Relaxed structures: P63/mmc Ru(10-10) on Fm-3m YSe(100)

3 cells of Ru(10-10) on 2 of YSe(100), with [0001] along [011]; the film is strained by +0.3% and −4.9% in the plane and +1.7% along its normal. The learned potential PET-MAD placed the film on the substrate, for up to three pairs of terminations. DFT then relaxed up to 6 Å on each side of the interface, with the rest of the substrate held and the rest of the film rigid, and the same atoms of each slab alone.

The interface (Ru30Se10Y10), relaxed in r2SCAN+rVV10:
50
Lattice="4.0599 0 0 0 8.1197 0 0 0 38.4" pbc="T T F"
Se 2.03 2.028 7.105
Se 2.03 6.088 7.105
Y 0 4.057 7.502
Y 0 8.117 7.502
Y 2.03 2.024 10.079
Y 2.03 6.083 10.079
Se 4.059 4.055 10.224
Se 4.059 8.115 10.224
Y 0 0 13.016
Se 2.03 2.03 13.016
Y 0 4.06 13.016
Se 2.03 6.09 13.016
Y 2.037 2.032 15.784
Y 2.037 6.091 15.898
Se 0.007 4.072 15.969
Se 0.007 8.111 15.969
Se 2.044 2.033 18.513
Se 2.045 6.093 18.827
Y 0.015 0.051 19.125
Y 0.015 4.015 19.125
Ru 2.049 2.033 21.002
Ru 2.048 4.758 21.143
Ru 2.048 7.428 21.144
Ru 0.018 6.093 21.923
Ru 0.019 0.712 21.968
Ru 0.019 3.355 21.968
Ru 2.049 0.676 23.451
Ru 2.049 3.39 23.451
Ru 2.049 6.093 23.499
Ru 0.019 2.033 24.279
Ru 0.019 4.722 24.27
Ru 0.019 7.464 24.27
Ru 2.049 4.738 25.846
Ru 2.049 7.448 25.846
Ru 2.049 2.033 25.863
Ru 0.019 0.68 26.666
Ru 0.019 3.387 26.666
Ru 0.019 6.093 26.666
Ru 2.049 0.678 28.246
Ru 2.049 3.384 28.246
Ru 2.049 6.091 28.246
Ru 0.019 2.031 29.038
Ru 0.019 4.738 29.038
Ru 0.019 7.445 29.038
Ru 2.049 2.03 30.581
Ru 2.049 4.737 30.581
Ru 2.049 7.443 30.581
Ru 0.016 0.677 31.308
Ru 0.016 3.384 31.308
Ru 0.016 6.09 31.308

The strained slab of P63/mmc Ru(10-10) alone (Ru30), relaxed in r2SCAN+rVV10:
30
Lattice="4.0599 0 0 0 8.1197 0 0 0 24" pbc="T T F"
Ru 2.051 2.036 6.874
Ru 2.051 4.742 6.874
Ru 2.051 7.449 6.874
Ru 0.021 0.682 7.656
Ru 0.021 3.389 7.656
Ru 0.021 6.096 7.656
Ru 2.051 0.682 9.186
Ru 2.051 3.389 9.186
Ru 2.051 6.096 9.186
Ru 0.021 2.036 10.009
Ru 0.021 4.742 10.009
Ru 0.021 7.449 10.009
Ru 2.051 2.036 11.569
Ru 2.051 4.742 11.569
Ru 2.051 7.449 11.569
Ru 0.021 0.683 12.396
Ru 0.021 3.389 12.396
Ru 0.021 6.096 12.396
Ru 2.051 0.68 13.976
Ru 2.051 3.387 13.976
Ru 2.051 6.094 13.976
Ru 0.021 2.034 14.768
Ru 0.021 4.741 14.768
Ru 0.021 7.447 14.768
Ru 2.051 2.033 16.312
Ru 2.051 4.739 16.312
Ru 2.051 7.446 16.312
Ru 0.018 0.68 17.039
Ru 0.018 3.386 17.039
Ru 0.018 6.093 17.039
